Relaxed surfaces of BaNiO3 (P63/mmc)

Miller indices refer to the conventional cell with roughly a = 5.6 Å, c = 4.8 Å. A slab's termination, or an adsorbate's site, needn't be the most stable one. Unless it was free, the lattice is the bulk crystal's, which may come from another functional.

A (10-10) slab (6 Ba, 6 Ni and 18 O atoms), relaxed in r2SCAN+U:
30
Lattice="4.7792 0 0 0 5.6504 0 0 0 28.8491" pbc="T T F"
O 3.584 0 8.088
Ba 3.584 2.825 8.105
O 1.195 1.27 8.808
O 1.195 4.38 8.808
Ni 0.007 0 9.496
Ni 2.383 0 9.496
O 3.584 1.253 10.225
O 3.584 4.397 10.225
O 1.195 0 10.958
Ba 1.195 2.825 11.196
Ba 3.584 0 12.772
O 3.584 2.825 12.985
O 1.195 1.579 13.712
O 1.195 4.072 13.712
Ni 0 2.825 14.425
Ni 2.39 2.825 14.425
O 3.584 1.579 15.137
O 3.584 4.072 15.137
O 1.195 2.825 15.864
Ba 1.195 0 16.077
Ba 3.584 2.825 17.653
O 3.584 0 17.891
O 1.195 1.253 18.624
O 1.195 4.397 18.624
Ni 2.397 0 19.354
Ni 4.772 0 19.354
O 3.584 1.27 20.041
O 3.584 4.38 20.041
Ba 1.195 2.825 20.744
O 1.195 0 20.761
